Relaxed surfaces of HfMgB3 (R-3m)

Miller indices refer to the conventional cell with roughly a = 3.1 Å, c = 38.7 Å. A slab's termination, or an adsorbate's site, needn't be the most stable one. Unless it was free, the lattice is the bulk crystal's, which may come from another functional.

A (0001) slab (6 B, 2 Hf and 2 Mg atoms), relaxed in r2SCAN:
10
Lattice="3.125 0 0 -1.5625 2.7064 0 0 0 25.4084" pbc="T T F"
Mg 0 0 7.478
B 1.563 0.902 9.226
B 0 1.804 9.226
Hf 0 0 10.965
B 1.563 0.902 12.704
B 0 1.804 12.704
Hf 0 0 14.444
B 1.563 0.902 16.182
B 0 1.804 16.182
Mg 0 0 17.931

A (1 0 -1 10) slab (30 B, 10 Hf and 10 Mg atoms), relaxed in r2SCAN:
50
Lattice="3.125 0 0 0 15.8655 0 0 0 25.1471" pbc="T T F"
Mg 1.563 0.926 7.583
B 0 2.728 7.704
B 1.563 7.026 7.863
Hf 0 5.179 8.019
B 0 11.366 8.115
B 1.563 3.251 8.155
Hf 1.563 9.571 8.24
B 0 7.599 8.414
Mg 0 13.857 8.426
B 1.563 11.959 8.709
B 1.563 4.362 9.728
Mg 0 2.361 10.034
B 0 8.674 9.958
B 1.563 13.046 10.207
Hf 1.563 6.757 10.278
B 0 4.824 10.467
Hf 0 11.125 10.512
B 1.563 9.189 10.691
Mg 1.563 15.499 10.662
B 0 13.583 10.933
B 0 5.82 11.994
Mg 1.563 3.904 12.203
B 1.563 10.221 12.208
B 0 14.625 12.415
Hf 0 8.292 12.453
B 1.563 6.334 12.732
Hf 1.563 12.667 12.694
Mg 0 1.189 12.944
B 0 10.738 12.939
B 1.563 15.139 13.153
B 1.563 7.377 14.214
Mg 0 5.461 14.485
B 0 11.77 14.456
Hf 1.563 9.834 14.635
B 1.563 0.27 14.68
B 0 7.913 14.94
Hf 0 14.202 14.869
Mg 1.563 2.732 15.113
B 1.563 12.286 15.189
B 0 0.731 15.419
B 0 9 16.438
Mg 1.563 7.102 16.721
B 1.563 13.36 16.733
Hf 0 11.388 16.907
B 0 1.842 16.992
B 1.563 9.593 17.032
Hf 1.563 15.78 17.128
B 0 13.933 17.284
B 1.563 2.366 17.443
Mg 0 4.168 17.564

A (0 1 -1 11) slab (30 B, 10 Hf and 10 Mg atoms), relaxed in r2SCAN:
50
Lattice="3.125 0 0 1.5625 16.3952 0 0 0 24.4375" pbc="T T F"
Mg 3.125 8.969 7.557
B 3.125 2.865 7.672
B 1.563 7.182 7.684
B 3.125 14.907 7.723
Hf 3.125 0.297 7.93
Hf 1.563 4.705 7.909
Mg 3.125 12.408 7.951
B 3.125 6.626 8.127
B 1.563 2.265 8.196
B 1.563 14.281 8.289
B 1.563 1.12 9.688
B 3.125 5.448 9.653
B 1.563 13.131 9.744
Mg 1.563 7.429 10.026
Hf 3.125 3.024 10.094
Mg 1.563 10.643 10.058
Hf 3.125 15.036 10.128
B 3.125 0.569 10.396
B 1.563 4.946 10.37
B 3.125 12.562 10.446
B 1.563 3.875 11.846
B 3.125 11.456 11.878
B 1.563 15.866 11.866
Mg 3.125 5.78 12.148
Hf 1.563 1.388 12.194
Hf 1.563 13.399 12.244
Mg 3.125 9.006 12.29
B 3.125 3.331 12.56
B 1.563 10.912 12.592
B 3.125 15.316 12.572
B 3.125 2.225 13.992
B 3.125 14.218 14.042
B 1.563 9.841 14.068
Hf 3.125 11.762 14.344
Hf 1.563 16.147 14.31
Mg 1.563 4.144 14.38
Mg 1.563 7.358 14.412
B 1.563 1.656 14.693
B 1.563 13.667 14.75
B 3.125 9.339 14.785
B 1.563 0.506 16.149
B 1.563 12.522 16.242
B 3.125 8.161 16.311
Mg 3.125 2.379 16.487
Hf 1.563 10.082 16.528
Hf 3.125 14.49 16.508
B 1.563 16.275 16.714
B 1.563 7.605 16.753
B 3.125 11.922 16.765
Mg 3.125 5.818 16.881

A (11-29) slab (42 B, 14 Hf and 14 Mg atoms), relaxed in r2SCAN:
70
Lattice="5.4127 0 0 -0.9021 13.8674 0 0 0 24.9925" pbc="T T F"
Hf 1.806 7.475 7.553
Mg 4.557 4.008 7.756
B 1.029 12.912 7.986
B 2.563 12.908 7.982
Mg -0.026 0.535 8.052
B -0.026 8.971 8.082
B 3.636 8.972 8.083
B 0.952 5.396 8.487
B 2.673 5.377 8.476
Hf 1.8 10.67 8.523
Hf 4.514 6.892 8.947
Mg 1.789 3.235 9.238
B -0.036 12.359 9.151
B 3.63 12.364 9.151
B 2.698 8.548 9.53
B 0.91 8.55 9.53
Mg 2.692 0.176 9.864
B 0.012 4.806 9.916
B 3.608 4.794 9.908
Hf 4.507 10.187 10.011
Hf 1.81 6.416 10.493
Mg 4.519 2.657 10.744
B 0.911 11.823 10.659
B 2.685 11.819 10.657
B 0.001 8.032 11.015
B 3.609 8.032 11.015
Mg 4.505 13.453 11.223
B 0.909 4.271 11.389
B 2.708 4.277 11.391
Hf 1.802 9.681 11.549
Hf 4.514 5.904 11.967
B -0.006 11.3 12.116
B 3.605 11.302 12.117
Mg 1.806 2.137 12.257
B 0.903 7.528 12.496
B 2.706 7.531 12.497
Mg 1.803 12.922 12.736
B 0.003 3.756 12.876
B 3.615 3.758 12.876
Hf 4.507 9.155 13.025
Hf 1.807 5.377 13.444
B 0.9 10.782 13.602
B 2.699 10.788 13.604
Mg 4.516 1.606 13.769
B 0 7.027 13.978
B 3.607 7.026 13.977
Mg 4.502 12.402 14.248
B 0.924 3.24 14.335
B 2.697 3.236 14.334
Hf 1.799 8.643 14.5
Hf 4.514 4.872 14.981
Mg 1.818 1.015 15.128
B 0 10.265 15.084
B 3.597 10.253 15.076
B 0.91 6.51 15.463
B 2.698 6.508 15.462
B -0.021 2.695 15.842
B 3.645 2.699 15.842
Mg 1.819 11.824 15.755
Hf 4.507 8.167 16.046
Hf 1.809 4.388 16.47
B 0.935 9.681 16.516
B 2.656 9.662 16.505
Mg 4.536 0.656 16.941
B -0.027 6.086 16.909
B 3.634 6.088 16.91
B 2.58 2.147 17.006
B 1.046 2.15 17.011
Mg 4.464 11.051 17.237
Hf 1.803 7.584 17.439

A (1 0 -1 22) slab (42 B, 14 Hf and 14 Mg atoms), relaxed in r2SCAN:
70
Lattice="3.125 0 0 0 23.7533 0 0 0 28.1575" pbc="T T F"
Mg 0 2.573 7.569
B 0 0.178 8.201
B 1.563 0.964 8.517
Mg 1.563 4.984 8.918
Hf 1.563 22.349 9.003
B 1.563 2.548 9.488
B 1.563 19.879 9.633
B 0 20.625 9.937
B 0 3.322 9.953
Mg 0 7.322 10.361
Hf 0 0.905 10.491
Hf 0 18.239 10.452
B 0 4.862 10.889
B 0 22.191 10.943
B 0 15.846 11.034
B 1.563 16.508 11.294
B 1.563 5.631 11.359
Mg 1.563 14.117 11.397
B 1.563 22.95 11.424
Mg 1.563 9.646 11.807
Hf 1.563 3.184 11.909
Hf 1.563 20.535 11.961
B 1.563 7.168 12.321
B 1.563 18.109 12.343
B 1.563 0.723 12.42
B 0 7.936 12.795
B 0 18.831 12.846
B 0 1.484 12.893
Hf 0 5.472 13.311
Mg 0 11.947 13.338
Mg 0 16.383 13.32
Hf 0 22.791 13.412
B 0 3.01 13.842
B 0 9.467 13.765
B 0 20.324 13.886
B 1.563 3.774 14.316
B 1.563 10.213 14.272
B 1.563 21.07 14.392
Hf 1.563 7.746 14.745
Hf 1.563 1.312 14.847
Mg 1.563 14.154 14.837
Mg 1.563 18.59 14.819
B 1.563 5.3 15.265
B 1.563 11.706 15.312
B 1.563 22.601 15.362
B 0 6.06 15.737
B 0 12.428 15.814
B 0 23.369 15.837
Hf 0 3.599 16.249
Hf 0 10.002 16.197
Mg 0 20.891 16.35
B 0 7.587 16.733
B 0 1.152 16.798
Mg 0 16.42 16.76
B 0 14.029 16.864
B 1.563 14.691 17.124
B 1.563 8.346 17.214
B 1.563 1.922 17.268
Hf 1.563 5.878 17.666
Hf 1.563 12.298 17.706
Mg 1.563 23.215 17.797
B 1.563 3.462 18.204
B 1.563 9.913 18.221
B 0 10.658 18.525
B 0 4.236 18.67
Mg 0 1.8 19.239
Hf 0 8.188 19.155
B 0 5.82 19.64
B 1.563 6.605 19.957
Mg 1.563 4.21 20.588

A (0 1 -1 23) slab (48 B, 16 Hf and 16 Mg atoms), relaxed in r2SCAN with the first 44 atoms held:
80
Lattice="3.125 0 0 1.5625 24.5121 0 0 0 29.5742" pbc="T T F"
Mg 1.563 11.203 11.823
Hf 1.563 17.635 11.882
Hf 1.563 24.058 11.928
Mg 3.125 5.978 11.987
B 1.563 13.651 12.325
B 3.125 2.003 12.445
B 1.563 20.083 12.386
B 3.125 12.887 12.806
B 1.563 1.24 12.926
B 3.125 19.319 12.866
Mg 3.125 8.912 13.264
Hf 3.125 15.344 13.323
Mg 1.563 3.687 13.428
Hf 3.125 21.768 13.369
B 3.125 11.36 13.766
B 3.125 17.792 13.827
B 3.125 24.224 13.886
B 1.563 10.597 14.247
B 1.563 17.028 14.307
B 1.563 23.461 14.367
Mg 1.563 6.622 14.705
Hf 1.563 13.053 14.764
Hf 1.563 19.477 14.81
Mg 3.125 1.396 14.869
B 1.563 9.069 15.207
B 1.563 15.502 15.268
B 1.563 21.933 15.327
B 3.125 8.306 15.688
B 3.125 14.738 15.748
B 3.125 21.17 15.808
Mg 3.125 4.331 16.146
Hf 3.125 10.762 16.205
Hf 3.125 17.186 16.251
Mg 3.125 23.618 16.31
B 3.125 6.778 16.648
B 3.125 13.211 16.709
B 3.125 19.642 16.768
B 1.563 6.015 17.129
B 1.563 12.447 17.188
B 1.563 18.879 17.249
Mg 1.563 2.04 17.587
Hf 1.563 8.472 17.646
Hf 1.563 14.895 17.692
Mg 1.563 21.327 17.751
Mg 3.125 18.269 7.546
B 3.125 20.674 8.185
B 1.563 19.885 8.497
Mg 1.563 15.843 8.907
Hf 1.563 22.265 8.989
B 1.563 18.283 9.466
B 3.125 0.268 9.639
B 3.125 17.507 9.933
B 3.125 24.019 9.915
Mg 3.125 13.507 10.359
Hf 1.563 1.901 10.531
Hf 3.125 19.93 10.467
B 3.125 15.958 10.884
B 3.125 22.409 10.922
B 1.563 4.299 11.224
B 3.125 3.623 11.409
B 1.563 15.187 11.363
B 1.563 21.639 11.395
B 1.563 4.395 18.165
B 1.563 10.891 18.179
B 1.563 17.343 18.211
B 3.125 3.719 18.351
B 3.125 10.121 18.652
B 3.125 16.572 18.691
Hf 3.125 6.117 19.043
Hf 3.125 12.6 19.107
Mg 3.125 19.023 19.215
B 3.125 15.023 19.642
B 3.125 8.511 19.659
B 1.563 7.75 19.935
B 1.563 14.247 20.108
Hf 1.563 10.265 20.585
Mg 1.563 16.687 20.667
B 1.563 12.645 21.077
B 3.125 11.856 21.389
Mg 3.125 14.261 22.028

A (1 0 -1 16) slab (36 B, 12 Hf and 12 Mg atoms), relaxed in r2SCAN:
60
Lattice="3.125 0 0 0 19.4594 0 0 0 26.3505" pbc="T T F"
Mg 0 3.245 7.499
B 0 0.775 7.751
B 1.563 1.503 8.187
Hf 1.563 18.545 8.293
B 1.563 15.995 8.533
B 0 16.684 8.947
Hf 0 14.246 9.088
Mg 1.563 5.424 9.213
B 0 11.783 9.309
B 1.563 2.919 9.39
Mg 1.563 10.013 9.462
B 1.563 12.404 9.662
B 0 3.611 9.968
Hf 0 1.134 10.126
B 0 18.083 10.186
B 1.563 18.761 10.773
B 1.563 13.833 10.942
Hf 1.563 16.294 10.932
Mg 0 7.526 11.019
B 0 4.997 11.141
Mg 0 11.968 11.643
B 0 14.465 11.551
B 1.563 5.677 11.737
Hf 1.563 3.176 11.88
B 1.563 0.657 11.995
B 0 1.33 12.585
Hf 0 18.299 12.713
B 0 15.787 12.808
B 1.563 7.024 12.938
Mg 1.563 9.511 12.904
Mg 1.563 13.963 13.447
B 1.563 16.451 13.413
B 0 7.687 13.543
Hf 0 5.176 13.637
B 0 2.685 13.765
B 1.563 3.358 14.355
Hf 1.563 0.839 14.471
B 1.563 17.797 14.614
Mg 0 11.506 14.708
B 0 9.009 14.799
B 0 18.477 15.21
Mg 0 15.948 15.332
Hf 1.563 7.181 15.419
B 1.563 9.641 15.409
B 1.563 4.713 15.578
Hf 0 2.881 16.224
B 0 5.391 16.164
B 0 0.404 16.382
B 1.563 11.07 16.689
Mg 1.563 13.462 16.888
B 1.563 1.096 16.96
B 0 11.691 17.041
Mg 1.563 18.05 17.137
Hf 0 9.229 17.263
B 0 6.79 17.404
B 1.563 7.479 17.817
Hf 1.563 4.929 18.057
B 1.563 2.512 18.164
B 0 3.24 18.6
Mg 0 0.77 18.851

A (2 1 -3 13) slab (66 B, 22 Hf and 22 Mg atoms), relaxed in r2SCAN:
110
Lattice="8.2681 0 0 -1.7717 13.7833 0 0 0 25.3065" pbc="T T F"
Mg 7.073 2.021 7.516
B 3.656 0.547 7.769
B 4.84 10.64 7.837
Hf -0.011 12.427 7.793
B 5.214 0.637 7.929
Hf 2.991 8.793 7.927
Mg 6.01 5.307 7.961
B 6.467 10.811 7.98
B -0.456 7.024 8.084
B 1.114 7.202 8.139
B 0.593 0.672 8.517
Mg 4.167 2.691 8.532
Mg 2.97 5.72 8.63
B 1.769 10.881 8.616
Hf 5.31 12.837 8.647
B 2.329 0.844 8.751
B 4.732 7.336 8.789
Hf -0.006 9.247 8.795
B 3.527 11.02 8.848
B 6.469 7.428 8.99
B 5.907 1.104 9.483
Mg 1.184 2.898 9.472
B -1.173 11.293 9.585
B 1.784 7.695 9.718
Hf 2.364 13.07 9.693
B 7.687 1.182 9.782
Hf 5.341 9.483 9.793
B 0.597 11.368 9.894
Mg 0.098 5.853 9.98
B 3.558 7.768 10.05
B 2.966 1.431 10.422
Mg 6.523 3.273 10.485
B 4.143 11.605 10.524
B 4.714 1.547 10.745
B 7.119 7.998 10.681
Hf -0.577 13.458 10.655
Hf 2.382 9.848 10.777
Mg 5.321 6.229 10.879
B 5.907 11.719 10.86
B 0.593 8.107 11.008
B -0.004 1.755 11.388
Mg 3.525 3.623 11.46
B 1.182 11.915 11.531
Hf 4.71 13.769 11.625
B 1.767 1.87 11.706
B 4.141 8.305 11.671
Hf -0.591 10.18 11.748
B 2.953 12.022 11.837
Mg 2.378 6.564 11.874
B 5.912 8.404 11.966
B 5.308 2.085 12.353
Mg 0.582 3.93 12.453
B 6.492 12.255 12.49
Hf 3.539 0.319 12.599
B 1.186 8.638 12.632
B 7.082 2.185 12.674
Hf 4.729 10.504 12.708
B 0.005 12.351 12.817
Mg -0.582 6.893 12.854
B 2.96 8.738 12.954
B 2.356 2.418 13.341
Mg 5.89 4.258 13.432
B 3.544 12.584 13.469
Hf 0.591 0.643 13.558
B 4.127 2.517 13.635
B 6.501 8.953 13.601
Hf 1.787 10.837 13.682
Mg 4.743 7.2 13.846
B 5.315 12.691 13.776
B 0.004 9.068 13.919
B 7.675 2.716 14.298
Mg 2.947 4.594 14.427
B 0.589 12.887 14.446
Hf 5.886 0.975 14.53
B 1.149 2.824 14.626
B 3.554 9.276 14.561
Hf -1.194 11.148 14.652
Mg 1.745 7.549 14.822
B 2.353 13.001 14.783
B 5.302 9.391 14.885
B 4.711 3.055 15.257
Mg -0.098 4.97 15.326
B 5.899 13.238 15.412
Hf 2.927 1.34 15.513
B 0.581 9.641 15.525
B 6.484 3.127 15.589
Hf 4.133 11.536 15.613
B -0.599 13.313 15.721
Mg 7.084 7.925 15.834
B 2.361 9.719 15.823
B 1.799 3.394 16.316
Hf 0.006 1.576 16.512
B 3.536 3.487 16.517
B 2.969 13.586 16.459
B 5.939 9.979 16.555
Mg 5.298 5.102 16.677
Hf 1.186 11.769 16.659
B 4.727 13.725 16.691
Mg 4.101 8.132 16.775
B -0.593 10.151 16.789
B 7.154 3.621 17.167
B 0.456 3.799 17.222
B 1.801 0.011 17.327
Mg 2.258 5.515 17.346
Hf 5.277 2.03 17.379
B 3.054 10.186 17.378
B 3.428 0.182 17.469
B 4.612 10.275 17.538
Hf 6.507 12.179 17.514
Mg 1.195 8.802 17.791

A (1 0 -1 25) slab (48 B, 16 Hf and 16 Mg atoms), relaxed in r2SCAN with the first 44 atoms held:
80
Lattice="3.125 0 0 -1.5625 26.057 0 0 0 29.4308" pbc="T T F"
B 0 18.851 11.849
Hf 1.563 3.209 11.863
Hf 0 22.848 12.146
B 1.563 7.206 12.159
Mg 0 16.423 12.442
B 1.563 0.781 12.456
B 0 7.987 12.611
B 0 20.412 12.754
B 0 1.561 12.908
Mg 0 11.976 12.922
Hf 0 5.551 13.218
B 1.563 21.193 13.205
B 0 9.549 13.515
Hf 1.563 25.191 13.501
B 0 3.123 13.811
Mg 1.563 18.766 13.798
B 1.563 10.33 13.966
B 1.563 22.754 14.109
B 1.563 3.904 14.264
Mg 1.563 14.319 14.278
Hf 1.563 7.894 14.574
B 0 23.536 14.56
Hf 1.563 1.476 14.857
B 1.563 11.891 14.871
B 1.563 5.466 15.167
Mg 0 21.108 15.153
B 0 12.672 15.322
B 0 25.097 15.465
B 0 6.246 15.619
Mg 0 16.661 15.633
Hf 0 10.236 15.929
B 1.563 25.878 15.916
Hf 0 3.819 16.212
B 0 14.233 16.226
B 0 7.808 16.523
Mg 1.563 23.45 16.509
B 1.563 15.015 16.677
B 0 1.382 16.82
B 1.563 8.589 16.975
Mg 1.563 19.004 16.989
B 1.563 2.163 17.271
Hf 1.563 12.578 17.285
Hf 1.563 6.161 17.568
B 1.563 16.576 17.582
Mg 0 2.421 7.55
B 0 0.042 8.279
B 1.563 0.842 8.562
Mg 1.563 4.896 8.822
Hf 0 24.541 9.137
B 1.563 2.478 9.47
B 0 3.27 9.909
B 0 22.06 9.879
B 1.563 22.833 10.133
Mg 0 7.279 10.19
Hf 0 0.868 10.531
B 0 4.849 10.803
Hf 1.563 20.472 10.834
B 1.563 24.466 11.076
B 1.563 5.637 11.253
Mg 1.563 9.646 11.547
B 0 25.251 11.524
B 1.563 18.123 11.635
B 0 17.303 17.796
B 1.563 10.176 17.907
Mg 0 25.781 17.884
B 1.563 3.733 18.178
B 0 10.961 18.355
B 0 4.52 18.628
Hf 0 14.955 18.597
Hf 0 8.501 18.9
Mg 0 2.091 19.241
B 0 12.594 19.298
B 0 6.099 19.521
B 1.563 13.367 19.551
B 1.563 6.892 19.961
Hf 1.563 10.886 20.294
Mg 1.563 4.474 20.609
B 1.563 8.527 20.869
B 0 9.327 21.152
Mg 0 6.948 21.881

A (1 0 -1 19) slab (42 B, 14 Hf and 14 Mg atoms), relaxed in r2SCAN:
70
Lattice="3.125 0 0 -1.5625 21.5435 0 0 0 28.1996" pbc="T T F"
Mg 0 2.912 7.555
B 0 0.471 7.994
B 1.563 1.231 8.37
Hf 0 20.373 8.676
Mg 1.563 5.202 9.071
B 0 17.852 9.116
B 1.563 2.731 9.462
B 1.563 18.576 9.474
Hf 1.563 16.155 9.813
B 0 3.469 9.983
B 1.563 13.719 10.235
Hf 0 1.02 10.337
Mg 0 11.967 10.519
B 0 14.368 10.539
B 1.563 20.07 10.596
Mg 0 7.45 10.68
B 0 4.94 11.025
B 0 20.792 11.131
B 1.563 5.676 11.548
Hf 0 18.348 11.484
B 0 15.897 11.692
Hf 1.563 3.189 11.919
B 1.563 0.698 12.245
B 1.563 16.576 12.25
Mg 1.563 9.653 12.309
Mg 1.563 14.097 12.547
B 1.563 7.142 12.621
B 0 1.42 12.775
Hf 1.563 20.49 13.095
B 0 7.862 13.168
B 1.563 17.998 13.391
Hf 0 5.37 13.483
B 0 2.869 13.834
B 0 18.708 13.942
Mg 0 11.771 14.023
Mg 0 16.233 14.176
B 0 9.295 14.258
B 1.563 3.591 14.366
Hf 1.563 1.089 14.716
B 1.563 10.005 14.808
B 0 20.141 15.032
Hf 1.563 7.513 15.104
B 1.563 5.04 15.425
B 1.563 20.861 15.578
Mg 1.563 13.907 15.653
Mg 1.563 18.35 15.891
B 0 5.761 15.954
B 1.563 11.427 15.95
Hf 0 3.271 16.28
B 0 12.106 16.507
B 0 0.783 16.651
Hf 0 9.655 16.716
B 0 7.211 17.069
B 1.563 1.519 17.175
Mg 0 20.553 17.52
B 1.563 7.933 17.604
B 0 13.635 17.66
Mg 0 16.037 17.68
Hf 1.563 5.439 17.863
B 1.563 14.284 17.965
B 1.563 2.99 18.217
Hf 1.563 11.848 18.387
B 0 3.729 18.738
B 1.563 9.427 18.725
Mg 0 1.257 19.128
B 0 10.151 19.084
Hf 0 7.63 19.524
B 0 5.229 19.83
B 1.563 5.989 20.205
Mg 1.563 3.548 20.644

A (01-18) slab (30 B, 10 Hf and 10 Mg atoms), relaxed in r2SCAN:
50
Lattice="3.125 0 0 0 14.9136 0 0 0 26.6364" pbc="T T F"
Mg 1.563 12.696 7.307
B 0 11.011 7.725
B 1.563 6.774 8.319
Hf 0 8.599 8.289
B 1.563 10.546 8.281
Hf 1.563 4.283 8.917
B 0 6.252 8.927
B 0 2.499 8.965
Mg 0 0.046 9.45
B 1.563 1.963 9.612
B 1.563 9.61 9.913
Mg 0 11.618 10.002
B 0 5.336 10.552
Hf 1.563 7.278 10.692
B 0 9.199 10.688
B 1.563 1.007 11.192
Hf 0 2.95 11.323
B 1.563 4.888 11.329
Mg 1.563 13.543 11.899
B 0 0.542 11.965
B 0 8.354 12.306
Mg 1.563 10.284 12.318
B 1.563 4.005 12.931
Hf 0 5.947 13
B 1.563 7.917 13.094
B 0 14.56 13.543
Hf 1.563 1.616 13.637
B 0 3.558 13.705
Mg 0 12.192 14.319
B 1.563 14.122 14.331
B 1.563 7.021 14.671
Mg 0 8.934 14.737
B 0 2.675 15.307
Hf 1.563 4.613 15.313
B 0 6.556 15.445
Hf 0 0.285 15.945
B 1.563 13.278 15.948
B 1.563 2.227 16.084
Mg 1.563 10.859 16.635
B 0 12.867 16.724
B 0 5.601 17.024
Mg 1.563 7.517 17.187
B 1.563 1.311 17.709
Hf 0 3.281 17.719
B 1.563 5.064 17.672
B 0 0.789 18.317
Hf 1.563 13.878 18.348
B 0 11.931 18.355
B 1.563 11.466 18.911
Mg 0 9.781 19.329

A (1 2 -3 14) slab (66 B, 22 Hf and 22 Mg atoms), relaxed in r2SCAN:
110
Lattice="8.2681 0 0 0 13.8967 0 0 0 25.3934" pbc="T T F"
Mg 3.621 5.739 7.508
B 0.122 7.173 7.774
Hf 6.485 9.107 7.839
B 1.685 7.064 7.925
B 3.065 10.898 7.905
B 4.694 10.718 8.045
Hf 1.209 12.741 8.031
Mg 4.151 2.345 8.137
B 6.025 0.622 8.223
B 7.594 0.434 8.267
B 5.326 7.089 8.542
Mg 0.622 5.04 8.563
Hf 3.542 8.685 8.683
B 8.263 10.64 8.682
Mg 1.165 1.915 8.788
B 7.057 6.878 8.757
B 2.946 0.307 8.924
B 1.754 10.497 8.91
Hf 6.482 12.275 8.885
B 4.685 0.201 9.121
Mg 5.868 4.832 9.454
B 2.375 6.6 9.484
B 5.321 10.215 9.646
Hf 0.597 8.419 9.717
B 4.149 6.546 9.791
B 8.267 13.819 9.839
Hf 3.561 12.025 9.878
B 7.093 10.13 9.952
Mg 6.567 1.765 10.133
B 1.774 13.729 10.167
Mg 2.977 4.414 10.436
B 7.695 6.276 10.425
B 2.369 9.884 10.576
B 1.181 6.159 10.748
Hf 5.924 8.033 10.685
B 5.338 13.499 10.795
B 4.134 9.767 10.912
Hf 0.603 11.643 10.857
Mg 3.531 1.359 11.041
B 7.078 13.38 11.122
Mg 0.002 4.076 11.422
B 4.725 5.938 11.383
Hf 2.943 7.704 11.647
B 7.68 9.559 11.58
B 6.498 5.826 11.704
Hf 5.9 11.293 11.821
B 2.361 13.167 11.777
B 1.18 9.446 11.883
Mg 0.596 1.013 12.011
B 4.132 13.063 12.071
B 1.774 5.591 12.339
Mg 5.311 3.745 12.385
B 4.719 9.204 12.533
Hf 0 7.356 12.619
B 3.546 5.485 12.659
B 7.675 12.821 12.735
Hf 2.953 10.95 12.775
B 6.502 9.102 12.861
Mg 5.91 0.665 13.009
B 1.179 12.716 13.054
B 7.089 5.244 13.322
Mg 2.356 3.397 13.383
B 1.772 8.86 13.51
B 0.592 5.14 13.617
Hf 5.321 7.014 13.572
Hf 0.01 10.603 13.746
B 4.723 12.48 13.69
B 3.541 8.748 13.814
Mg 2.951 0.333 13.972
B 6.496 12.368 14.01
B 4.143 4.926 14.272
Mg 7.69 3.05 14.352
Hf 2.35 6.664 14.536
B 7.087 8.54 14.482
B 5.883 4.807 14.598
B 1.772 12.148 14.645
Hf 5.297 10.274 14.708
B 0.584 8.423 14.817
B 3.526 12.03 14.968
Mg 8.244 13.893 14.957
B 1.179 4.577 15.226
Mg 4.654 2.644 15.26
B 4.128 8.176 15.442
Hf 7.66 6.281 15.515
B 2.954 4.488 15.555
B 7.072 11.76 15.602
B 5.9 8.091 15.748
Hf 2.356 9.888 15.676
B 0.577 11.706 15.91
Mg 5.353 13.475 15.94
B 6.535 4.209 16.272
B 0.007 4.103 16.47
Hf 4.738 6.031 16.508
B 1.199 7.81 16.483
Mg 1.788 2.495 16.606
B 4.164 11.429 16.637
B 2.957 7.666 16.711
Hf 7.678 9.621 16.711
Mg 2.33 13.267 16.831
B 5.895 11.217 16.851
B 3.627 3.976 17.126
B 5.196 3.788 17.17
Mg 7.07 2.064 17.257
B 6.527 7.589 17.348
Hf 1.743 5.566 17.362
B 8.156 7.409 17.489
B 1.268 11.243 17.469
Hf 4.736 9.199 17.555
B 2.831 11.133 17.619
Mg 7.6 12.568 17.885
